Relaxed structures: R-3m MgCN2(01-12) on Pnma CaH2(100)

4 cells of MgCN2(01-12) on 3 of CaH2(100), with [2-1-10] along [001]; the film is strained by +4.9% and +4.3% in the plane and −3.0% along its normal. The learned potential PET-MAD placed the film on the substrate, for up to three pairs of terminations. DFT then relaxed up to 6 Å on each side of the interface, with the rest of the substrate held and the rest of the film rigid, and the same atoms of each slab alone.

The interface (28 C, 42 Ca, 84 H, 28 Mg and 56 N atoms), relaxed in r2SCAN+rVV10:
238
Lattice="0 6.7632 0 -10.6285 0 0 0 0 50.4" pbc="T T F"
H -7.969 5.528 6.775
H -4.426 5.528 6.775
H -0.883 5.528 6.775
H -7.971 2.774 7.01
H -4.429 2.774 7.01
H -0.886 2.774 7.01
Ca -9.741 4.23 7.615
Ca -6.199 4.23 7.615
Ca -2.656 4.23 7.615
Ca -7.971 0.72 7.953
Ca -4.428 0.72 7.953
Ca -0.886 0.72 7.953
H -9.743 6.343 8.503
H -6.2 6.343 8.503
H -2.657 6.343 8.503
H -9.741 2.196 9.101
H -6.198 2.196 9.101
H -2.655 2.196 9.101
H -7.973 4.599 9.448
H -4.43 4.599 9.448
H -0.887 4.599 9.448
H -7.972 0.487 10.181
H -4.43 0.487 10.181
H -0.887 0.487 10.181
Ca -9.745 5.99 10.709
Ca -6.202 5.99 10.709
Ca -2.659 5.99 10.709
Ca -7.972 2.64 10.795
Ca -4.429 2.64 10.795
Ca -0.886 2.64 10.795
H -9.743 3.857 11.402
H -6.2 3.857 11.402
H -2.657 3.857 11.402
H -9.743 1.189 12.061
H -6.2 1.189 12.061
H -2.657 1.189 12.061
H -7.971 5.575 12.378
H -4.428 5.575 12.378
H -0.886 5.575 12.378
H -7.971 2.894 13.064
H -4.428 2.894 13.064
H -0.886 2.894 13.064
Ca -9.743 4.141 13.629
Ca -6.2 4.141 13.629
Ca -2.657 4.141 13.629
Ca -7.971 0.759 13.752
Ca -4.428 0.759 13.752
Ca -0.886 0.759 13.752
H -9.743 6.276 14.316
H -6.2 6.276 14.316
H -2.657 6.276 14.316
H -9.743 2.193 15.003
H -6.2 2.193 15.003
H -2.657 2.193 15.003
H -7.971 4.57 15.32
H -4.428 4.57 15.32
H -0.886 4.57 15.32
H -7.971 0.487 16.006
H -4.428 0.487 16.006
H -0.886 0.487 16.006
Ca -9.743 6.004 16.571
Ca -6.2 6.004 16.571
Ca -2.657 6.004 16.571
Ca -7.971 2.622 16.694
Ca -4.428 2.622 16.694
Ca -0.886 2.622 16.694
H -9.743 3.869 17.259
H -6.2 3.869 17.259
H -2.657 3.869 17.259
H -9.743 1.189 17.945
H -6.2 1.189 17.945
H -2.657 1.189 17.945
H -7.971 5.575 18.262
H -4.428 5.575 18.262
H -0.886 5.575 18.262
H -7.971 2.894 18.949
H -4.428 2.894 18.949
H -0.886 2.894 18.949
Ca -9.743 4.141 19.513
Ca -6.2 4.141 19.513
Ca -2.657 4.141 19.513
Ca -7.971 0.759 19.636
Ca -4.428 0.759 19.636
Ca -0.886 0.759 19.636
H -9.743 6.276 20.201
H -6.2 6.276 20.201
H -2.657 6.276 20.201
H -9.743 2.193 20.888
H -6.2 2.193 20.888
H -2.657 2.193 20.888
H -7.971 4.57 21.204
H -4.428 4.57 21.204
H -0.886 4.57 21.204
H -7.964 0.455 21.899
H -4.455 0.487 21.883
H -0.859 0.508 21.896
Ca -9.739 5.997 22.442
Ca -4.432 2.637 22.545
Ca -0.893 2.683 22.504
Ca -6.193 6.002 22.47
Ca -2.659 6.029 22.463
Ca -7.964 2.558 22.627
H -9.666 3.86 23.13
H -2.679 3.893 23.072
H -6.258 3.861 23.166
H -2.676 1.254 23.67
H -9.64 1.141 23.896
H -6.272 1.157 23.916
H -0.784 5.568 23.998
H -4.537 5.555 24.123
H -7.978 5.564 24.521
H -4.448 2.932 24.741
H -0.871 2.988 24.667
H -7.968 2.885 24.983
Ca -0.968 0.803 25.336
Ca -2.672 4.039 25.341
Ca -9.77 4.091 25.385
Ca -6.157 4.075 25.41
Ca -4.295 0.789 25.535
Ca -8.072 0.804 25.78
H -2.58 6.162 25.76
H -2.551 2.035 26.114
H -10.245 6.061 26.314
H -10.13 2.112 26.381
H -5.914 2.13 26.541
H -5.851 6.042 26.465
N -8.987 4.121 27.866
N -3.726 4.103 27.885
N -3.744 0.686 28.097
N -8.929 0.692 28.184
C -7.816 4.108 28.218
C -2.532 4.097 28.171
C -2.537 0.694 28.277
Mg -10.433 2.359 28.258
Mg -5.166 2.372 28.34
Mg -10.432 5.826 28.253
Mg -5.158 5.8 28.336
N -1.315 4.092 28.413
C -7.757 0.688 28.515
N -1.313 0.7 28.486
N -6.626 4.094 28.56
N -6.556 0.689 28.773
N -10.29 2.428 30.409
N -10.296 5.764 30.415
N -4.959 2.447 30.491
N -4.962 5.737 30.5
Mg -1.125 0.702 30.737
Mg -1.118 4.089 30.733
Mg -6.4 0.699 30.834
C -9.117 2.406 30.78
C -3.774 2.416 30.8
Mg -6.446 4.087 30.769
C -9.123 5.75 30.785
C -3.776 5.743 30.807
N -7.945 2.382 31.145
N -2.584 2.38 31.113
N -7.95 5.737 31.148
N -2.585 5.752 31.116
N -6.188 0.759 32.884
N -0.873 0.759 32.884
N -6.188 4.141 32.884
N -0.873 4.141 32.884
C -10.358 0.619 33.316
C -5.044 0.619 33.316
Mg -7.695 2.317 33.313
Mg -2.381 2.317 33.313
C -10.358 4.001 33.316
C -5.044 4.001 33.316
Mg -7.695 5.699 33.313
Mg -2.381 5.699 33.313
N -9.216 0.48 33.745
N -3.901 0.48 33.745
N -9.216 3.862 33.745
N -3.901 3.862 33.745
N -7.277 2.45 35.415
N -1.963 2.45 35.415
N -7.277 5.831 35.415
N -1.963 5.831 35.415
Mg -8.785 0.627 35.843
Mg -3.471 0.627 35.843
C -6.134 2.31 35.846
C -0.82 2.31 35.846
Mg -8.785 4.008 35.843
Mg -3.471 4.008 35.843
C -6.134 5.691 35.846
C -0.82 5.691 35.846
N -10.305 2.171 36.275
N -4.991 2.171 36.275
N -10.305 5.553 36.275
N -4.991 5.553 36.275
N -8.367 0.759 37.945
N -3.052 0.759 37.945
N -8.367 4.141 37.945
N -3.052 4.141 37.945
C -7.223 0.619 38.376
C -1.909 0.619 38.376
Mg -9.874 2.317 38.374
Mg -4.56 2.317 38.374
C -7.223 4.001 38.376
C -1.909 4.001 38.376
Mg -9.874 5.699 38.374
Mg -4.56 5.699 38.374
N -6.08 0.48 38.805
N -0.766 0.48 38.805
N -6.08 3.862 38.805
N -0.766 3.862 38.805
N -9.647 2.248 40.552
N -4.333 2.248 40.552
N -9.647 5.63 40.552
N -4.333 5.63 40.552
Mg -5.81 0.537 40.934
Mg -0.496 0.537 40.934
C -8.462 2.233 40.872
C -3.148 2.233 40.872
Mg -5.81 3.918 40.934
Mg -0.496 3.918 40.934
C -8.462 5.614 40.872
C -3.148 5.614 40.872
N -7.28 2.219 41.187
N -1.965 2.219 41.187
N -7.28 5.601 41.187
N -1.965 5.601 41.187
N -5.676 0.536 43.171
N -0.361 0.536 43.171
N -5.676 3.918 43.171
N -0.361 3.918 43.171
Mg -7.183 2.224 43.315
Mg -1.868 2.224 43.315
Mg -7.183 5.606 43.315
Mg -1.868 5.606 43.315
C -9.769 0.537 43.424
C -4.454 0.537 43.424
C -9.769 3.918 43.424
C -4.454 3.918 43.424
N -8.569 0.539 43.621
N -3.254 0.539 43.621
N -8.569 3.92 43.621
N -3.254 3.92 43.621

The strained slab of R-3m MgCN2(01-12) alone (28 C, 28 Mg and 56 N atoms), relaxed in r2SCAN+rVV10:
112
Lattice="0 6.7632 0 -10.6285 0 0 0 0 28.8" pbc="T T F"
N -8.973 0.723 6.621
N -3.659 0.723 6.621
N -8.973 4.104 6.621
N -3.659 4.104 6.621
C -7.771 0.72 6.822
C -2.456 0.72 6.822
C -7.771 4.102 6.822
C -2.456 4.102 6.822
Mg -10.358 2.413 6.947
Mg -5.044 2.413 6.947
Mg -10.358 5.794 6.947
Mg -5.044 5.794 6.947
N -6.548 0.718 7.068
N -1.233 0.718 7.068
N -6.548 4.099 7.068
N -1.233 4.099 7.068
N -10.269 2.417 9.06
N -4.955 2.417 9.06
N -10.269 5.799 9.06
N -4.955 5.799 9.06
Mg -6.423 0.717 9.314
Mg -1.109 0.717 9.314
Mg -6.423 4.099 9.314
Mg -1.109 4.098 9.314
C -9.082 2.402 9.373
C -3.768 2.402 9.373
C -9.082 5.784 9.373
C -3.768 5.784 9.373
N -7.893 2.387 9.684
N -2.579 2.386 9.684
N -7.893 5.768 9.684
N -2.579 5.768 9.684
N -6.165 0.771 11.44
N -0.851 0.771 11.44
N -6.165 4.153 11.44
N -0.851 4.153 11.44
C -10.336 0.631 11.871
C -5.022 0.631 11.871
Mg -7.673 2.33 11.869
Mg -2.359 2.33 11.869
C -10.336 4.013 11.871
C -5.022 4.013 11.871
Mg -7.673 5.711 11.869
Mg -2.359 5.711 11.869
N -9.193 0.492 12.301
N -3.879 0.492 12.301
N -9.193 3.874 12.301
N -3.879 3.874 12.301
N -7.255 2.462 13.97
N -1.94 2.462 13.97
N -7.255 5.844 13.97
N -1.94 5.844 13.97
Mg -8.763 0.639 14.399
Mg -3.448 0.639 14.399
C -6.112 2.322 14.402
C -0.797 2.322 14.402
Mg -8.763 4.02 14.399
Mg -3.448 4.02 14.399
C -6.112 5.704 14.402
C -0.797 5.704 14.402
N -10.283 2.183 14.831
N -4.969 2.183 14.831
N -10.283 5.565 14.831
N -4.969 5.565 14.831
N -8.344 0.771 16.501
N -3.03 0.771 16.501
N -8.344 4.153 16.501
N -3.03 4.153 16.501
C -7.201 0.631 16.932
C -1.887 0.631 16.932
Mg -9.852 2.33 16.93
Mg -4.538 2.33 16.93
C -7.201 4.013 16.932
C -1.887 4.013 16.932
Mg -9.852 5.711 16.93
Mg -4.538 5.711 16.93
N -6.058 0.492 17.361
N -0.744 0.492 17.361
N -6.058 3.874 17.361
N -0.744 3.874 17.361
N -9.625 2.26 19.108
N -4.311 2.26 19.108
N -9.625 5.642 19.108
N -4.311 5.642 19.108
C -8.44 2.245 19.428
C -3.126 2.245 19.428
C -8.44 5.627 19.428
C -3.126 5.627 19.428
Mg -5.788 0.549 19.49
Mg -0.473 0.549 19.49
Mg -5.788 3.931 19.49
Mg -0.473 3.931 19.49
N -7.257 2.231 19.743
N -1.943 2.231 19.743
N -7.257 5.613 19.743
N -1.943 5.613 19.743
N -5.653 0.548 21.727
N -0.339 0.548 21.727
N -5.653 3.93 21.727
N -0.339 3.93 21.727
Mg -7.16 2.236 21.871
Mg -1.846 2.236 21.871
Mg -7.16 5.618 21.871
Mg -1.846 5.618 21.871
C -9.746 0.549 21.98
C -4.432 0.549 21.98
C -9.746 3.93 21.98
C -4.432 3.93 21.98
N -8.546 0.551 22.177
N -3.232 0.551 22.177
N -8.546 3.932 22.177
N -3.232 3.932 22.177
